Relaxed structures from a DFT study of these cases:
- an N dangling bond (backed by three Ga) with added F near the interface of Al2O3 on GaN(0001)
- an N dangling bond (backed by three Ga) near the interface of Al2O3 on GaN(0001)

They can include metastable forms and reference structures, such as a clean host or a free molecule. Learned potentials proposed many of the starting structures, and made any amorphous part.

A periodic cell (Al52FGa75H4N75O79, charge +1), relaxed in HSE06:
286
Lattice="11.4785 0 0 -0.4415 11.47 0 -0.3313 -0.3754 23.6772" pbc="T T T"
N 10.969 4.751 0.043
N 8.735 2.466 0.106
N 2.524 3.999 0.064
N 6.917 8.554 0.118
N 6.532 0.172 0.23
N 0.339 1.681 0.185
N 4.75 6.259 0.161
N 1.725 7.027 0.168
N 3.888 9.361 0.174
N 9.148 10.928 0.236
N 10.035 7.833 0.359
Ga 5.151 1.485 0.667
Ga 2.158 2.196 0.693
Ga 7.331 3.724 0.661
Ga 4.303 4.465 0.742
Ga 9.544 5.875 0.667
Ga 0.464 8.38 0.668
Ga 2.55 10.642 0.729
Ga 8.287 0.749 0.84
Ga 10.481 2.996 0.752
Ga 1.216 5.232 0.768
Ga 6.547 6.745 0.754
Ga 3.493 7.565 0.81
Ga 8.589 9.176 0.783
Ga 5.637 9.836 0.818
Ga 10.963 11.338 0.775
N 9.586 5.944 2.603
Ga 10.056 7.799 2.568
N 0.425 8.351 2.588
N 5.181 1.44 2.66
N 2.108 2.205 2.668
N 10.503 2.972 2.712
N 7.388 3.727 2.668
N 4.298 4.491 2.708
N 1.21 5.274 2.724
N 6.533 6.784 2.719
N 3.434 7.559 2.749
N 8.691 9.116 2.719
N 2.537 10.625 2.7
N 10.952 11.364 2.724
N 8.288 0.689 2.769
N 5.645 9.851 2.756
Ga 3.427 0.939 3.336
Ga 0.352 1.693 3.349
Ga 5.631 3.215 3.325
Ga 7.847 5.498 3.338
Ga 6.505 0.184 3.36
Ga 8.725 2.485 3.359
Ga 2.536 3.984 3.352
Ga 10.926 4.759 3.369
Ga 4.761 6.269 3.35
Ga 1.656 7.057 3.373
Ga 6.956 8.561 3.386
Ga 3.863 9.356 3.364
Ga 0.79 10.091 3.372
Ga 9.181 10.88 3.38
F 10.459 7.546 4.46
N 6.519 0.177 5.312
N 3.42 0.936 5.297
N 0.347 1.679 5.311
N 8.741 2.469 5.32
N 5.637 3.222 5.288
N 2.527 3.991 5.315
N 10.926 4.756 5.341
N 7.864 5.516 5.305
N 4.768 6.286 5.307
N 1.653 7.058 5.343
N 6.972 8.583 5.334
N 3.863 9.352 5.319
N 0.777 10.079 5.336
N 9.186 10.871 5.333
Ga 5.185 1.443 5.945
Ga 7.395 3.726 5.948
Ga 4.309 4.496 5.926
N 10.071 7.788 5.853
Ga -0.084 -0.096 5.998
Ga 8.286 0.686 5.959
Ga 2.102 2.202 5.973
Ga 10.514 2.947 5.978
Ga 1.217 5.267 5.997
Ga 6.537 6.788 5.956
Ga 3.444 7.557 5.952
Ga 8.671 9.16 6.044
Ga 5.626 9.868 5.957
Ga 2.549 10.634 5.971
Ga 9.569 5.888 6.12
Ga 0.482 8.362 6.163
N 8.303 0.659 7.912
N 5.18 1.441 7.89
N 2.099 2.194 7.933
N 10.525 2.942 7.94
N 7.415 3.733 7.899
N 4.316 4.505 7.869
N 6.553 6.804 7.9
N 3.434 7.564 7.904
N 5.64 9.87 7.904
N 2.535 10.623 7.921
N -0.067 -0.11 7.954
N 1.217 5.258 7.971
N 9.602 5.98 8.027
N 8.768 9.084 7.971
N 0.389 8.315 8.066
Ga 8.741 2.446 8.544
Ga 5.635 3.224 8.504
Ga 2.575 3.971 8.548
Ga 4.777 6.292 8.496
Ga 6.972 8.603 8.547
Ga 3.868 9.359 8.544
Ga 6.517 0.195 8.556
Ga 3.429 0.927 8.584
Ga 0.354 1.66 8.635
Ga 10.924 4.717 8.634
Ga 7.822 5.507 8.613
Ga 1.71 7.032 8.636
Ga 10.078 7.773 8.646
Ga 9.204 10.882 8.609
Ga 0.809 10.103 8.675
N 5.636 3.248 10.427
N 4.791 6.315 10.417
N 6.492 0.246 10.5
N 3.403 0.919 10.537
N 8.747 2.451 10.478
N 2.608 3.97 10.507
N 6.992 8.66 10.47
N 3.858 9.374 10.482
N 9.226 10.884 10.548
N 0.348 1.629 10.629
N 10.889 4.73 10.591
N 7.81 5.523 10.558
N 1.715 7.017 10.602
N 10.075 7.747 10.581
N 0.811 10.023 10.621
Ga 1.238 5.203 11.037
Ga 7.393 3.704 11.065
Ga 4.386 4.55 11.074
Ga 6.514 6.864 11.103
Ga 3.508 7.587 11.101
Ga 8.776 9.109 11.121
Ga 5.635 9.924 11.07
Ga 8.281 0.671 11.18
Ga 5.149 1.518 11.167
Ga 2.128 2.207 11.204
Ga 10.478 2.915 11.165
Ga 2.551 10.613 11.23
Ga 9.539 6.01 11.302
Ga 0.351 8.232 11.284
Ga -0.504 11.273 11.329
H 8.313 0.634 12.719
O 4.785 1.942 12.937
O 7.318 3.352 12.88
O 4.787 4.778 12.916
O 1.106 5.023 12.859
O 6.606 7.393 12.857
O 3.92 7.517 12.892
O 9.089 8.971 12.946
O 5.341 10.007 12.881
O 1.838 2.448 13.037
O 10.397 2.996 13.097
O -0.24 10.721 13.123
O 2.566 10.83 13.107
O 9.044 6.135 13.153
O 0.233 7.849 13.18
Al 5.605 3.3 13.748
Al 8.163 7.678 13.689
Al 0.518 3.581 13.796
Al 5.318 8.398 13.818
Al 8.723 2.903 13.902
Al 4.063 6.077 13.912
Al 4.174 10.901 13.948
Al 0.85 6.378 13.956
Al 10.584 9.214 14.092
Al 1.143 11.128 14.338
Al 2.855 2.389 14.511
O 2.459 6.199 14.74
O 8.662 1.33 14.759
O -0.28 5.237 14.84
Al 9.349 5.737 14.927
O 6.978 8.63 14.866
O 5.541 0.485 15.009
O 4.127 3.583 14.993
O 4.276 9.432 14.98
O 5.096 6.865 15.075
O 9.632 7.626 15.119
O 3.059 0.74 15.217
O 0.442 0.772 15.22
O 6.661 2.983 15.226
O 8.965 4.03 15.189
O 0.709 9.598 15.239
O 9.456 10.263 15.239
O 1.375 3.14 15.346
Al 10.164 0.521 15.383
Al 7.03 1.179 15.589
O 7.544 5.96 15.695
Al 7.973 9.652 15.945
Al 6.509 7.336 16.137
Al 7.453 4.234 16.292
Al 4.507 0.852 16.495
Al 2.468 6.52 16.475
Al 0.643 2.017 16.642
Al -0.113 5.135 16.634
O 7.252 11.099 16.556
Al 4.33 3.962 16.72
Al 4.095 9.181 16.667
O 10.337 1.535 16.816
O 0.765 6.622 16.8
O 2.634 8.227 16.848
Al 0.966 8.999 16.875
O 9.764 5.832 16.987
Al 9.598 7.611 17.029
O 7.967 8.299 17.102
O 6.151 1.449 17.202
O 3.81 2.369 17.28
O 5.905 4.523 17.365
O 3.205 5.219 17.4
O 5.34 8.07 17.36
O 10.748 8.893 17.439
O 0.08 3.642 17.518
O 3.991 10.769 17.465
O 8.496 3.842 17.781
Al 9.515 2.464 18.026
Al 7.131 0.362 18.068
O 1.502 1.432 18.145
O 1.534 9.835 18.452
O 8.49 1.172 18.74
Al 9.06 5.365 18.712
Al 3.296 2.323 18.967
O 9.684 7.205 19.02
Al 5.058 7.683 19.064
Al 10.277 9.333 19.101
Al 1.537 -0.023 19.179
Al 5.872 4.641 19.189
O 5.909 10.79 19.25
O -0.633 11.044 19.287
Al 0.327 3.464 19.364
O 2.152 3.688 19.365
Al 2.908 5.336 19.363
O 4.626 6.016 19.407
O 1.634 6.651 19.438
O 3.738 8.821 19.428
O 8.693 10.127 19.402
Al 4.092 10.657 19.357
O 10.544 2.222 19.472
O 10.685 4.948 19.536
O 3.393 0.6 19.589
Al 1.931 8.455 19.633
Al 9.865 0.523 19.67
O 4.81 3.264 19.664
O 7.514 5.217 19.702
Al -0.224 6.686 19.846
O 6.486 8.093 19.941
Al 7.112 9.682 19.858
O 0.093 8.525 20.086
O 1.578 -0.272 21.107
O 0.544 3.589 21.289
O 3.019 5.154 21.3
O 3.971 10.625 21.322
O 9.321 0.654 21.397
O 6.722 2.089 21.351
O 3.406 2.283 21.541
Al 5.229 2.939 21.537
O 5.778 4.772 21.509
O 2.026 8.652 21.451
O 8.939 3.86 21.564
Al 7.574 5.126 21.619
O 10.773 6.344 21.59
O 7.23 9.756 21.63
Al 3.159 0.458 21.658
O 8.01 6.921 21.744
O 4.808 7.637 21.73
Al 0.472 9.61 21.72
Al 2.235 3.638 21.842
Al 10.604 4.51 21.815
O 10.014 9.253 21.77
Al 8.335 2.144 21.894
Al 6.607 8.066 21.861
Al 4.461 5.893 21.973
Al 3.649 9.004 21.99
Al 8.757 10.492 22.09
Al 9.608 7.531 22.173
H -0.01 1.293 22.843
H 1.449 6.63 22.829
H 6.233 -0.234 22.888
N 3.09 0.518 23.642
N 5.246 2.861 23.649
N 7.483 5.101 23.664
N 0.476 9.754 23.653

A periodic cell (Al52FGa75H4N75O79, net moment 1 μB), relaxed in HSE06:
286
Lattice="11.4785 0 0 -0.4415 11.47 0 -0.3313 -0.3754 23.6772" pbc="T T T"
N 8.74 2.461 0.108
N 2.523 4.006 0.072
N 10.967 4.764 0.059
N 6.951 8.556 0.14
N 6.538 0.175 0.234
N 0.336 1.692 0.19
N 4.746 6.265 0.159
N 1.712 7.043 0.18
N 3.9 9.367 0.18
N 10.047 7.831 0.289
N 9.154 10.899 0.266
Ga 5.156 1.488 0.672
Ga 2.157 2.2 0.702
Ga 7.34 3.73 0.661
Ga 4.304 4.472 0.748
Ga 9.547 5.933 0.67
Ga 0.416 8.384 0.685
Ga 2.551 10.642 0.731
Ga 8.298 0.738 0.849
Ga 10.479 3.012 0.769
Ga 1.215 5.246 0.785
Ga 6.548 6.747 0.756
Ga 3.482 7.571 0.818
Ga 8.66 9.11 0.838
Ga 5.659 9.832 0.826
Ga 10.968 11.345 0.784
N 9.542 5.932 2.576
N 0.434 8.403 2.586
N 5.185 1.444 2.662
N 2.11 2.21 2.672
N 10.502 2.981 2.72
N 7.381 3.718 2.663
N 4.3 4.495 2.71
N 1.214 5.276 2.728
N 6.522 6.788 2.718
N 2.553 10.639 2.697
N 10.953 11.383 2.728
N 8.293 0.684 2.775
N 3.431 7.565 2.753
N 8.741 9.076 2.793
N 5.658 9.852 2.761
Ga 10.115 7.749 2.877
Ga 3.432 0.946 3.341
Ga 5.631 3.218 3.33
Ga 7.83 5.493 3.33
Ga 6.509 0.187 3.366
Ga 0.349 1.708 3.359
Ga 8.729 2.487 3.364
Ga 2.534 3.992 3.354
Ga 10.917 4.785 3.397
Ga 4.754 6.279 3.358
Ga 1.637 7.068 3.401
Ga 6.962 8.558 3.402
Ga 3.868 9.357 3.367
Ga 0.802 10.12 3.369
Ga 9.191 10.882 3.397
F 10.996 6.901 4.287
N 6.514 0.188 5.317
N 3.421 0.937 5.302
N 0.35 1.67 5.319
N 8.735 2.474 5.324
N 5.644 3.229 5.293
N 2.538 3.986 5.317
N 7.875 5.528 5.295
N 4.784 6.29 5.313
N 6.947 8.6 5.345
N 3.864 9.362 5.321
N 0.776 10.081 5.327
N 9.173 10.902 5.345
N 10.933 4.692 5.378
N 1.721 7.056 5.377
Ga 5.182 1.453 5.948
Ga 7.408 3.747 5.946
Ga 4.314 4.504 5.925
N 9.996 7.873 5.922
Ga 8.277 0.703 5.964
Ga 2.101 2.203 5.972
Ga 10.511 2.93 5.997
Ga 1.221 5.265 5.99
Ga 9.616 5.97 6.046
Ga 6.551 6.795 5.954
Ga 3.466 7.567 5.97
Ga 8.65 9.187 6.042
Ga 5.615 9.881 5.962
Ga 2.537 10.628 5.969
Ga -0.526 11.367 5.996
Ga 0.402 8.32 6.071
N 8.292 0.675 7.919
N 5.176 1.451 7.895
N 2.097 2.199 7.936
N 7.412 3.741 7.9
N 4.315 4.512 7.872
N 6.553 6.812 7.901
N 3.446 7.573 7.921
N 5.629 9.883 7.911
N 2.532 10.63 7.923
N -0.071 -0.106 7.956
N 10.521 2.933 7.96
N 1.22 5.258 7.973
N 9.606 5.982 7.995
N 0.387 8.316 8.021
N 8.739 9.118 7.993
Ga 8.735 2.456 8.549
Ga 5.635 3.234 8.503
Ga 2.574 3.976 8.545
Ga 4.781 6.296 8.498
Ga 6.959 8.613 8.546
Ga 3.862 9.367 8.549
Ga 6.511 0.204 8.558
Ga 3.424 0.932 8.582
Ga 0.354 1.66 8.637
Ga 10.918 4.726 8.61
Ga 7.837 5.518 8.59
Ga 1.702 7.044 8.607
Ga 10.071 7.784 8.589
Ga 0.801 10.09 8.647
Ga 9.196 10.901 8.609
N 5.633 3.255 10.43
N 4.788 6.318 10.421
N 6.487 0.25 10.506
N 3.4 0.926 10.54
N 8.739 2.458 10.485
N 2.605 3.973 10.509
N 7.809 5.53 10.545
N 6.982 8.665 10.472
N 3.852 9.38 10.489
N 0.348 1.634 10.635
N 10.885 4.737 10.581
N 1.709 7.022 10.588
N 10.071 7.755 10.552
N 0.807 10.026 10.605
N 9.219 10.896 10.552
Ga 1.232 5.211 11.021
Ga 7.389 3.717 11.062
Ga 4.38 4.555 11.074
Ga 6.512 6.867 11.092
Ga 3.499 7.588 11.094
Ga 8.776 9.11 11.098
Ga 5.63 9.927 11.07
Ga 8.275 0.678 11.182
Ga 5.147 1.524 11.166
Ga 2.126 2.213 11.208
Ga 10.475 2.924 11.153
Ga 2.543 10.618 11.221
Ga 9.538 6.02 11.278
Ga 0.343 8.235 11.259
Ga -0.507 11.275 11.315
H 8.298 0.647 12.721
O 4.796 1.942 12.938
O 7.313 3.369 12.882
O 4.767 4.779 12.922
O 1.103 5.027 12.851
O 6.594 7.388 12.852
O 3.9 7.513 12.892
O 9.082 8.97 12.93
O 5.338 9.998 12.885
O 1.836 2.457 13.049
O 10.392 2.999 13.091
O 9.037 6.14 13.141
O -0.243 10.717 13.109
O 2.562 10.843 13.106
O 0.228 7.856 13.173
Al 5.599 3.307 13.747
Al 8.153 7.679 13.672
Al 0.508 3.588 13.791
Al 5.306 8.386 13.813
Al 8.72 2.904 13.892
Al 4.038 6.076 13.918
Al 0.837 6.38 13.944
Al 4.171 10.89 13.944
Al 10.577 9.211 14.072
Al 1.134 11.145 14.318
Al 2.836 2.404 14.533
O 8.651 1.333 14.757
O -0.294 5.239 14.828
O 2.434 6.208 14.754
Al 9.336 5.739 14.916
O 6.972 8.626 14.86
O 5.526 0.477 15.011
O 4.117 3.591 15
O 4.259 9.421 14.979
O 5.088 6.864 15.067
O 9.639 7.626 15.11
O 0.417 0.788 15.183
O 3.035 0.755 15.231
O 6.649 2.981 15.229
O 8.967 4.024 15.185
O 0.711 9.63 15.239
O 9.448 10.252 15.223
Al 10.144 0.508 15.37
O 1.35 3.151 15.36
Al 7.018 1.176 15.588
O 7.53 5.948 15.672
Al 7.968 9.643 15.943
Al 6.505 7.328 16.127
Al 7.457 4.226 16.293
Al 4.496 0.846 16.498
Al 2.427 6.498 16.5
Al 0.621 1.983 16.634
Al -0.155 5.074 16.625
O 7.253 11.095 16.55
Al 4.343 3.962 16.727
Al 4.072 9.162 16.665
O 10.325 1.458 16.835
O 2.588 8.221 16.847
O 0.75 6.508 16.882
Al 0.973 9.091 16.887
O 9.736 5.826 16.968
Al 9.615 7.609 17.021
O 7.971 8.282 17.089
O 6.145 1.437 17.202
O 3.813 2.369 17.284
O 5.917 4.522 17.373
O 3.229 5.221 17.406
O 5.33 8.061 17.351
O 10.765 8.897 17.437
O -0.008 3.57 17.508
O 3.977 10.757 17.457
O 8.502 3.825 17.775
Al 9.553 2.463 18.023
Al 7.144 0.364 18.069
O 1.492 1.411 18.125
O 1.547 9.862 18.465
O 8.491 1.185 18.747
Al 9.062 5.358 18.698
Al 3.308 2.332 18.974
O 9.696 7.216 19.003
Al 5.063 7.686 19.062
Al 10.267 9.313 19.111
Al 1.528 -0.011 19.196
Al 5.88 4.646 19.2
O 5.904 10.798 19.246
O 2.14 3.687 19.334
O -0.637 11.027 19.306
Al 0.319 3.459 19.368
Al 2.92 5.329 19.364
O 4.636 6.021 19.412
O 3.741 8.823 19.415
O 8.678 10.125 19.363
Al 4.087 10.661 19.352
O 10.554 2.203 19.494
O 10.701 4.952 19.474
O 1.664 6.652 19.451
O 3.396 0.611 19.586
Al 1.939 8.456 19.637
Al 9.856 0.509 19.673
O 4.806 3.273 19.665
O 7.527 5.214 19.696
Al -0.201 6.673 19.812
O 6.486 8.104 19.939
Al 7.107 9.692 19.864
O 0.108 8.514 20.073
O 1.581 -0.258 21.11
O 6.727 2.102 21.349
O 0.547 3.609 21.286
O 3.033 5.142 21.295
O 3.971 10.629 21.317
O 9.312 0.638 21.404
O 3.402 2.291 21.537
O 5.784 4.778 21.497
O 10.776 6.328 21.55
O 2.035 8.669 21.45
Al 5.232 2.947 21.55
O 8.952 3.859 21.561
Al 7.583 5.127 21.624
O 7.234 9.76 21.633
Al 3.163 0.465 21.667
O 8.011 6.923 21.719
O 4.818 7.646 21.737
O 10.017 9.265 21.729
Al 0.474 9.619 21.723
Al 8.34 2.142 21.898
Al 2.234 3.644 21.861
Al 10.61 4.512 21.852
Al 6.62 8.07 21.878
Al 4.466 5.899 21.974
Al 3.656 9.011 22.002
Al 9.618 7.531 22.128
Al 8.759 10.484 22.122
H -0.014 1.303 22.849
H 1.428 6.647 22.841
H 6.241 -0.231 22.892
N 3.093 0.523 23.643
N 5.248 2.866 23.645
N 0.474 9.759 23.65
N 7.486 5.106 23.652

A periodic cell (Al52FGa75H4N75O79, charge -1), relaxed in HSE06:
286
Lattice="11.4785 0 0 -0.4415 11.47 0 -0.3313 -0.3754 23.6772" pbc="T T T"
N 2.543 3.993 0.049
N 7.848 5.496 0.009
N 0.8 10.113 0.011
N 8.748 2.459 0.114
N 10.959 4.786 0.106
N 6.965 8.557 0.15
N 6.546 0.173 0.239
N 0.341 1.695 0.195
N 4.747 6.267 0.165
N 1.69 7.067 0.224
N 3.909 9.367 0.186
N 10.048 7.839 0.265
N 9.162 10.891 0.281
Ga 5.166 1.485 0.678
Ga 2.163 2.196 0.703
Ga 7.359 3.74 0.675
Ga 4.315 4.469 0.75
Ga 2.549 10.632 0.743
Ga 10.483 3.02 0.782
Ga 1.242 5.238 0.775
Ga 9.566 6.004 0.777
Ga 6.555 6.752 0.773
Ga 3.475 7.573 0.826
Ga 0.35 8.374 0.806
Ga 5.672 9.828 0.836
Ga 10.971 11.346 0.804
Ga 8.309 0.733 0.861
Ga 8.695 9.081 0.889
N 5.192 1.445 2.665
N 2.123 2.189 2.671
N 10.504 2.975 2.725
N 7.392 3.719 2.67
N 4.329 4.488 2.71
N 1.29 5.213 2.676
N 9.539 5.998 2.684
N 6.517 6.795 2.73
N 0.376 8.411 2.702
N 2.559 10.635 2.705
N 10.952 11.395 2.742
N 8.293 0.696 2.783
N 3.442 7.568 2.756
N 8.721 9.1 2.807
N 5.651 9.859 2.768
Ga 3.442 0.937 3.347
Ga 5.648 3.215 3.337
Ga 2.565 3.968 3.345
Ga 7.827 5.498 3.345
Ga 6.513 0.187 3.371
Ga 0.355 1.71 3.366
Ga 8.736 2.491 3.377
Ga 10.95 4.776 3.392
Ga 4.758 6.279 3.364
Ga 1.654 7.042 3.402
Ga 10.075 7.795 3.399
Ga 6.963 8.571 3.412
Ga 3.87 9.355 3.378
Ga 0.803 10.133 3.388
Ga 9.184 10.884 3.407
F -0.095 6.534 4.157
N 6.515 0.19 5.323
N 3.426 0.938 5.309
N 0.353 1.671 5.328
N 8.73 2.463 5.336
N 5.647 3.228 5.3
N 2.547 3.982 5.316
N 7.859 5.518 5.308
N 4.786 6.291 5.321
N 3.878 9.372 5.332
N 0.788 10.102 5.342
N 10.924 4.649 5.415
N 1.769 7.069 5.415
N 9.99 7.882 5.414
N 6.951 8.601 5.359
N 9.175 10.901 5.358
Ga 4.316 4.507 5.924
Ga 8.28 0.69 5.968
Ga 5.185 1.454 5.951
Ga 2.102 2.205 5.971
Ga 10.501 2.915 6.014
Ga 7.414 3.746 5.952
Ga 1.22 5.269 5.978
Ga 9.633 6.029 5.959
Ga 6.552 6.798 5.951
Ga 3.486 7.582 5.988
Ga 0.346 8.305 5.979
Ga 8.713 9.128 6.013
Ga 5.631 9.882 5.964
Ga 2.542 10.627 5.973
Ga -0.526 11.37 5.993
N 8.289 0.674 7.927
N 5.175 1.455 7.902
N 2.097 2.201 7.941
N 7.416 3.744 7.909
N 4.316 4.515 7.876
N 9.612 6.021 7.927
N 6.55 6.817 7.904
N 3.453 7.583 7.941
N 5.632 9.889 7.918
N 2.534 10.63 7.93
N -0.074 -0.101 7.958
N 10.516 2.93 7.979
N 1.223 5.259 7.972
N 0.352 8.313 7.952
N 8.751 9.109 7.966
Ga 5.636 3.239 8.503
Ga 2.572 3.981 8.54
Ga 4.782 6.298 8.5
Ga 6.971 8.621 8.529
Ga 6.511 0.207 8.56
Ga 3.422 0.934 8.581
Ga 0.354 1.661 8.638
Ga 8.731 2.454 8.553
Ga 10.909 4.743 8.568
Ga 7.852 5.532 8.558
Ga 1.686 7.057 8.565
Ga 10.065 7.793 8.576
Ga 3.868 9.374 8.553
Ga 0.792 10.079 8.613
Ga 9.193 10.891 8.591
N 5.631 3.259 10.435
N 4.788 6.318 10.426
N 6.486 0.253 10.511
N 3.399 0.929 10.542
N 8.736 2.459 10.492
N 2.602 3.977 10.509
N 7.816 5.536 10.526
N 10.071 7.757 10.542
N 6.985 8.67 10.464
N 3.854 9.383 10.495
N 9.218 10.895 10.542
N 0.348 1.635 10.639
N 10.876 4.745 10.556
N 1.702 7.031 10.564
N 0.805 10.021 10.585
Ga 1.223 5.219 10.998
Ga 10.475 2.932 11.139
Ga 7.389 3.725 11.055
Ga 4.375 4.557 11.075
Ga 6.516 6.872 11.076
Ga 3.493 7.589 11.082
Ga 8.776 9.112 11.089
Ga 5.632 9.928 11.068
Ga 8.278 0.677 11.179
Ga 5.147 1.526 11.166
Ga 2.124 2.218 11.203
Ga 0.342 8.236 11.246
Ga 2.538 10.618 11.211
Ga 9.539 6.023 11.267
Ga -0.507 11.272 11.299
H 8.305 0.639 12.719
O 1.094 5.03 12.835
O 6.59 7.386 12.842
O 4.798 1.938 12.943
O 7.311 3.378 12.881
O 4.756 4.774 12.929
O 3.89 7.513 12.887
O 9.08 8.965 12.923
O 5.338 9.998 12.886
O 1.842 2.461 13.046
O 10.393 3.004 13.084
O 9.038 6.139 13.137
O -0.241 10.707 13.098
O 2.56 10.843 13.103
O 0.228 7.855 13.166
Al 5.598 3.306 13.748
Al 8.149 7.676 13.662
Al 0.51 3.588 13.784
Al 5.302 8.384 13.806
Al 8.722 2.906 13.883
Al 4.031 6.08 13.915
Al 0.834 6.377 13.935
Al 4.169 10.889 13.943
Al 10.574 9.205 14.064
Al 1.13 11.139 14.309
Al 2.837 2.401 14.532
O 8.649 1.335 14.751
O -0.291 5.238 14.828
O 2.428 6.202 14.755
Al 9.337 5.742 14.914
O 6.971 8.623 14.853
O 5.525 0.473 15.014
O 4.12 3.578 15.011
O 4.256 9.419 14.977
O 5.085 6.865 15.06
O 9.642 7.628 15.106
O 0.413 0.787 15.167
O 3.035 0.753 15.234
O 6.651 2.978 15.229
O 8.968 4.025 15.178
O 0.71 9.63 15.238
O 9.446 10.25 15.213
Al 10.141 0.506 15.361
O 1.35 3.146 15.355
Al 7.018 1.174 15.587
O 7.525 5.944 15.664
Al 7.97 9.638 15.936
Al 6.504 7.326 16.122
Al 7.461 4.223 16.29
Al 4.495 0.842 16.505
Al 2.421 6.489 16.504
O 7.257 11.092 16.545
Al 0.623 1.97 16.629
Al -0.163 5.064 16.629
Al 4.347 3.953 16.737
Al 4.069 9.155 16.664
O 10.324 1.447 16.829
O 2.583 8.215 16.839
O 0.748 6.492 16.897
Al 0.973 9.097 16.89
O 9.728 5.826 16.953
Al 9.617 7.609 17.024
O 7.97 8.277 17.079
O 6.15 1.43 17.203
O 3.819 2.363 17.306
O 5.329 8.055 17.348
O 5.924 4.515 17.376
O 3.232 5.214 17.407
O 10.765 8.901 17.437
O -0.01 3.552 17.5
O 3.979 10.75 17.456
O 8.511 3.82 17.768
Al 9.565 2.459 18.021
Al 7.153 0.358 18.068
O 1.485 1.384 18.108
O 1.55 9.855 18.468
O 8.499 1.183 18.745
Al 9.065 5.357 18.694
Al 3.339 2.332 19.008
O 9.696 7.217 18.992
Al 5.07 7.684 19.065
Al 10.27 9.307 19.122
Al 1.53 -0.018 19.199
Al 5.898 4.648 19.208
O 5.908 10.796 19.245
O 2.145 3.675 19.344
O 8.677 10.123 19.346
O -0.634 11.02 19.318
Al 0.316 3.466 19.375
O 10.717 4.962 19.424
Al 2.931 5.324 19.37
O 4.649 6.017 19.406
O 3.741 8.816 19.409
Al 4.09 10.652 19.355
O 10.561 2.2 19.496
O 1.678 6.646 19.454
O 3.397 0.601 19.583
Al 1.94 8.45 19.647
Al 9.859 0.504 19.679
O 4.826 3.277 19.676
O 7.542 5.209 19.7
Al -0.196 6.665 19.804
O 6.49 8.106 19.939
Al 7.112 9.693 19.872
O 0.114 8.497 20.069
O 1.587 -0.272 21.121
O 6.741 2.101 21.346
O 0.541 3.632 21.291
O 3.054 5.135 21.288
O 3.975 10.62 21.314
O 9.316 0.631 21.407
O 3.41 2.281 21.516
O 5.803 4.782 21.512
O 10.772 6.314 21.535
O 2.039 8.663 21.459
Al 5.251 2.948 21.571
O 8.966 3.859 21.572
O 7.245 9.76 21.636
Al 3.167 0.455 21.678
Al 7.602 5.133 21.657
O 8.017 6.926 21.713
O 4.825 7.645 21.736
O 10.027 9.269 21.717
Al 2.242 3.64 21.849
Al 0.478 9.609 21.761
Al 8.351 2.14 21.91
Al 10.61 4.518 21.914
Al 6.63 8.072 21.897
Al 4.477 5.898 21.988
Al 3.661 9.007 22.015
Al 9.627 7.529 22.127
Al 8.768 10.48 22.144
H 6.254 -0.235 22.899
H -0.014 1.301 22.854
H 1.37 6.723 22.884
N 3.101 0.515 23.644
N 5.263 2.866 23.643
